Relaxed structures: R-3m NaN3(01-12) on P63/mmc WSe2(0001)

5 cells of NaN3(01-12) on 10 of WSe2(0001), with [4-1-3-1] along [5-4-10]; the film is strained by −0.4% and −2.7% in the plane and +3.5% along its normal. The learned potential PET-MAD placed the film on the substrate, for up to three pairs of terminations. DFT then relaxed up to 6 Å on each side of the interface, with the rest of the substrate held and the rest of the film rigid, and the same atoms of each slab alone.

The interface (105 N, 35 Na, 80 Se and 40 W atoms), relaxed in r2SCAN+rVV10:
260
Lattice="-1.6497 8.5719 0 -9.8979 -5.7146 0 0 0 57.6" pbc="T T F"
Se -9.892 -1.912 6.514
Se -6.592 -1.912 6.514
Se -8.242 0.946 6.514
Se -4.942 0.946 6.514
Se -1.643 0.946 6.514
Se -9.892 3.803 6.514
Se -6.592 3.803 6.514
Se -3.293 3.803 6.514
Se -4.942 6.66 6.514
Se -1.643 6.66 6.514
W -9.894 -3.816 8.177
W -8.245 -0.959 8.177
W -4.945 -0.959 8.177
W -9.894 1.898 8.177
W -6.595 1.898 8.177
W -3.296 1.898 8.177
W -8.245 4.755 8.177
W -4.945 4.755 8.177
W -1.646 4.755 8.177
W -3.296 7.613 8.177
Se -9.894 -1.912 9.838
Se -6.595 -1.912 9.838
Se -8.245 0.945 9.838
Se -4.945 0.945 9.838
Se -1.646 0.945 9.838
Se -9.894 3.803 9.838
Se -6.595 3.803 9.838
Se -3.295 3.803 9.838
Se -4.945 6.66 9.838
Se -1.646 6.66 9.838
Se -9.898 -3.81 13.154
Se -6.599 -3.81 13.154
Se -8.248 -0.952 13.154
Se -4.949 -0.952 13.154
Se -1.65 -0.952 13.154
Se -9.898 1.905 13.154
Se -6.599 1.905 13.154
Se -3.299 1.905 13.154
Se -4.949 4.762 13.154
Se -1.65 4.762 13.154
W -8.248 -4.762 14.82
W -9.898 -1.905 14.82
W -6.599 -1.905 14.82
W -3.299 -1.905 14.82
W -8.248 0.952 14.82
W -4.949 0.952 14.82
W -1.65 0.952 14.82
W -6.599 3.81 14.82
W -3.299 3.81 14.82
W -1.65 6.667 14.82
Se -9.898 -3.81 16.486
Se -6.599 -3.81 16.486
Se -8.248 -0.952 16.486
Se -4.949 -0.952 16.486
Se -1.65 -0.952 16.486
Se -9.898 1.905 16.486
Se -6.599 1.905 16.486
Se -3.299 1.905 16.486
Se -4.949 4.762 16.486
Se -1.65 4.762 16.486
Se -8.248 -4.762 19.695
Se -9.898 -1.905 19.695
Se -6.599 -1.905 19.695
Se -3.299 -1.905 19.695
Se -8.248 0.952 19.695
Se -4.949 0.952 19.695
Se -1.65 0.952 19.695
Se -6.599 3.81 19.695
Se -3.299 3.81 19.695
Se -1.65 6.667 19.695
W -9.898 -3.81 21.362
W -6.599 -3.81 21.362
W -8.248 -0.952 21.362
W -4.949 -0.952 21.362
W -1.65 -0.952 21.362
W -9.898 1.905 21.362
W -6.599 1.905 21.362
W -3.299 1.905 21.362
W -4.949 4.762 21.362
W -1.65 4.762 21.362
Se -8.248 -4.762 23.028
Se -9.898 -1.905 23.028
Se -6.599 -1.905 23.028
Se -3.299 -1.905 23.028
Se -8.248 0.952 23.028
Se -4.949 0.952 23.028
Se -1.65 0.952 23.028
Se -6.599 3.81 23.028
Se -3.299 3.81 23.028
Se -1.65 6.667 23.028
Se -9.949 -3.801 26.329
Se -6.642 -3.8 26.315
Se -8.294 -0.945 26.311
Se -4.985 -0.936 26.331
Se -1.696 -0.942 26.334
Se -9.951 1.915 26.318
Se -6.636 1.918 26.321
Se -3.343 1.915 26.333
Se -4.99 4.776 26.332
Se -1.696 4.769 26.331
W -8.292 -4.753 27.983
W -9.938 -1.895 27.991
W -6.645 -1.892 27.979
W -3.342 -1.894 28.002
W -8.296 0.964 27.973
W -4.993 0.968 28.001
W -1.698 0.961 28.002
W -6.646 3.822 27.989
W -3.345 3.817 27.999
W -1.694 6.675 27.997
Se -6.649 -3.794 29.641
Se -8.285 -0.932 29.642
Se -6.662 1.915 29.648
Se -9.936 -3.8 29.661
Se -5.001 -0.942 29.663
Se -1.686 -0.947 29.663
Se -9.937 1.914 29.653
Se -3.343 1.919 29.671
Se -4.998 4.769 29.669
Se -1.689 4.767 29.659
N -2.724 0.225 32.575
N -5.337 2.508 32.59
N -1.707 6.51 32.568
N -8.999 -1.55 32.709
N -7.989 4.765 32.833
N -8.206 -0.763 33.044
Na -5.045 0.156 33.013
N -1.949 0.985 33.003
N -10.829 1.548 33.008
N -4.563 3.283 32.993
Na -1.427 4.152 33.045
Na -4.039 6.455 33.019
Na -8.688 -3.88 33.095
N -5.539 -3.01 33.12
Na -7.668 2.417 33.067
N -4.729 -2.202 33.404
N -7.401 0.036 33.365
N -1.163 1.756 33.424
N -10.04 2.313 33.432
N -3.779 4.069 33.386
N -8.343 -3.442 35.443
N -4.685 0.581 35.371
N -7.315 2.822 35.421
N -1.078 4.582 35.396
N -3.688 6.871 35.373
Na -4.418 -1.844 35.886
N -10.211 -0.438 35.945
Na -7.061 0.411 35.887
N -3.944 1.29 35.934
Na -0.819 2.148 35.896
Na -9.702 2.704 35.9
Na -3.451 4.443 35.884
N -2.941 7.572 35.939
N -7.575 -2.731 35.963
N -6.574 3.553 35.954
N -6.801 -2.015 36.484
N -0.54 -0.294 36.504
N -9.442 0.261 36.494
N -3.197 2.002 36.497
N -5.829 4.288 36.489
N -10.309 -2.878 38.147
N -4.04 -1.163 38.147
N -6.679 1.123 38.147
N -9.319 3.409 38.147
N -3.05 5.123 38.147
N -9.441 -2.579 38.873
Na -6.307 -1.718 38.869
N -3.172 -0.864 38.873
Na -0.039 -0.004 38.869
Na -8.947 0.568 38.869
N -5.811 1.421 38.873
Na -2.678 2.282 38.869
N -8.451 3.707 38.873
Na -5.318 4.568 38.869
N -2.182 5.421 38.873
N -8.573 -2.278 39.599
N -2.305 -0.564 39.599
N -4.944 1.722 39.599
N -7.584 4.008 39.599
N -1.315 5.722 39.599
N -9.751 -4.86 41.1
N -6.121 -0.86 41.1
N -8.761 1.426 41.1
N -2.492 3.141 41.1
N -5.131 5.426 41.1
N -8.883 -4.561 41.826
Na -8.389 -1.415 41.822
N -5.253 -0.561 41.826
Na -2.12 0.3 41.822
Na -11.028 0.871 41.822
N -7.893 1.725 41.826
Na -4.759 2.586 41.822
N -1.624 3.439 41.826
Na -7.399 4.871 41.822
N -4.263 5.725 41.826
N -8.015 -4.261 42.552
N -4.386 -0.26 42.552
N -7.025 2.025 42.552
N -0.757 3.74 42.552
N -3.396 6.026 42.552
N -5.563 -2.842 44.053
N -8.203 -0.556 44.053
N -1.934 1.158 44.053
N -10.842 1.73 44.053
N -4.573 3.444 44.053
Na -7.83 -3.397 44.775
N -4.695 -2.543 44.779
Na -10.47 -1.111 44.775
N -7.335 -0.257 44.779
Na -4.201 0.603 44.775
N -1.066 1.457 44.779
N -9.974 2.028 44.779
Na -6.841 2.889 44.775
N -3.705 3.743 44.779
Na -3.211 6.889 44.775
N -10.097 -3.957 45.505
N -6.467 0.043 45.505
N -9.107 2.329 45.505
N -2.838 4.043 45.505
N -5.478 6.329 45.505
N -7.31 -3.095 47.143
N -9.95 -0.809 47.143
N -3.681 0.905 47.143
N -6.32 3.191 47.143
N -2.691 7.192 47.143
N -6.551 -2.394 47.7
N -9.191 -0.108 47.7
N -2.922 1.606 47.7
N -5.561 3.892 47.7
N -1.932 7.892 47.7
Na -9.682 -3.254 47.783
Na -3.414 -1.54 47.783
Na -6.053 0.746 47.783
Na -8.693 3.032 47.783
Na -2.424 4.746 47.783
N -5.797 -1.697 48.256
N -8.436 0.589 48.256
N -2.167 2.303 48.256
N -11.076 2.875 48.256
N -4.807 4.589 48.256
N -9.329 -2.85 50.243
N -3.06 -1.136 50.243
N -5.699 1.15 50.243
N -8.339 3.436 50.243
N -2.07 5.15 50.243
Na -5.437 -1.253 50.621
Na -8.077 1.033 50.621
Na -1.808 2.747 50.621
Na -10.716 3.319 50.621
Na -4.447 5.033 50.621
N -8.544 -2.077 50.665
N -2.276 -0.362 50.665
N -4.915 1.923 50.665
N -7.555 4.209 50.665
N -1.286 5.923 50.665
N -7.771 -1.314 51.085
N -1.503 0.4 51.085
N -10.411 0.972 51.085
N -4.142 2.686 51.085
N -6.782 4.972 51.085

The strained slab of R-3m NaN3(01-12) alone (105 N and 35 Na atoms), relaxed in r2SCAN+rVV10:
140
Lattice="-1.6497 8.5719 0 -9.8979 -5.7146 0 0 0 32" pbc="T T F"
N -8.981 -1.507 6.737
N -2.713 0.208 6.738
N -5.353 2.494 6.738
N -7.992 4.779 6.738
N -1.723 6.494 6.737
Na -8.678 -3.854 7.219
N -5.572 -3.03 7.168
N -8.211 -0.745 7.167
Na -5.049 0.147 7.219
N -1.942 0.97 7.168
N -10.851 1.542 7.167
Na -7.689 2.432 7.219
N -4.582 3.256 7.167
Na -1.42 4.147 7.218
Na -4.059 6.433 7.218
N -4.789 -2.256 7.593
N -7.429 0.029 7.594
N -1.16 1.744 7.593
N -10.068 2.315 7.594
N -3.799 4.03 7.593
N -8.313 -3.416 9.564
N -4.683 0.584 9.564
N -7.323 2.87 9.564
N -1.054 4.585 9.563
N -3.693 6.871 9.564
N -7.565 -2.711 10.124
Na -4.431 -1.851 10.057
N -10.205 -0.425 10.123
Na -7.071 0.434 10.057
N -3.936 1.289 10.124
Na -0.802 2.149 10.056
Na -9.711 2.72 10.057
N -6.575 3.575 10.124
Na -3.442 4.435 10.056
N -2.946 7.575 10.123
N -6.813 -2.003 10.684
N -0.545 -0.288 10.684
N -9.453 0.283 10.684
N -3.184 1.998 10.684
N -5.823 4.283 10.684
N -10.287 -2.868 12.322
N -4.018 -1.154 12.322
N -6.658 1.132 12.322
N -9.297 3.418 12.322
N -3.028 5.133 12.322
N -9.419 -2.569 13.048
Na -6.286 -1.709 13.044
N -3.15 -0.855 13.048
Na -0.017 0.006 13.044
Na -8.925 0.577 13.044
N -5.79 1.431 13.048
Na -2.656 2.292 13.044
N -8.429 3.717 13.048
Na -5.296 4.577 13.044
N -2.16 5.431 13.048
N -8.552 -2.269 13.774
N -2.283 -0.554 13.774
N -4.922 1.732 13.774
N -7.562 4.017 13.774
N -1.293 5.732 13.774
N -9.729 -4.85 15.275
N -6.099 -0.85 15.275
N -8.739 1.436 15.275
N -2.47 3.15 15.275
N -5.11 5.436 15.275
N -8.861 -4.552 16.001
Na -8.367 -1.405 15.997
N -5.232 -0.551 16.001
Na -2.098 0.309 15.997
Na -11.006 0.881 15.997
N -7.871 1.734 16.001
Na -4.738 2.595 15.997
N -1.602 3.449 16.001
Na -7.377 4.881 15.997
N -4.242 5.735 16.001
N -7.994 -4.251 16.727
N -4.364 -0.251 16.727
N -7.004 2.035 16.727
N -0.735 3.75 16.727
N -3.374 6.035 16.727
N -5.541 -2.832 18.228
N -8.181 -0.546 18.228
N -1.912 1.168 18.228
N -10.82 1.739 18.228
N -4.552 3.454 18.228
Na -7.809 -3.387 18.951
N -4.673 -2.534 18.954
Na -10.448 -1.101 18.951
N -7.313 -0.248 18.954
Na -4.179 0.613 18.951
N -1.044 1.466 18.954
N -9.952 2.038 18.954
Na -6.819 2.899 18.951
N -3.684 3.752 18.954
Na -3.19 6.899 18.951
N -10.075 -3.947 19.68
N -6.446 0.053 19.68
N -9.085 2.339 19.68
N -2.816 4.053 19.68
N -5.456 6.339 19.68
N -7.288 -3.085 21.318
N -9.928 -0.799 21.318
N -3.659 0.915 21.318
N -6.298 3.201 21.318
N -2.669 7.201 21.318
N -6.53 -2.384 21.876
N -9.169 -0.098 21.876
N -2.9 1.616 21.876
N -5.54 3.902 21.876
N -1.91 7.902 21.876
Na -9.661 -3.245 21.958
Na -3.392 -1.53 21.958
Na -6.032 0.756 21.958
Na -8.671 3.042 21.958
Na -2.402 4.756 21.958
N -5.775 -1.687 22.431
N -8.414 0.599 22.431
N -2.146 2.313 22.431
N -11.054 2.884 22.431
N -4.785 4.599 22.431
N -9.307 -2.84 24.418
N -3.038 -1.126 24.418
N -5.678 1.16 24.418
N -8.317 3.446 24.418
N -2.048 5.16 24.418
N -8.523 -2.067 24.84
Na -5.415 -1.243 24.796
N -2.254 -0.353 24.84
Na -8.055 1.042 24.796
N -4.893 1.933 24.84
Na -1.786 2.757 24.796
Na -10.694 3.328 24.796
N -7.533 4.219 24.84
Na -4.426 5.043 24.796
N -1.264 5.933 24.84
N -7.75 -1.305 25.261
N -1.481 0.41 25.261
N -10.389 0.981 25.261
N -4.12 2.696 25.261
N -6.76 4.982 25.261
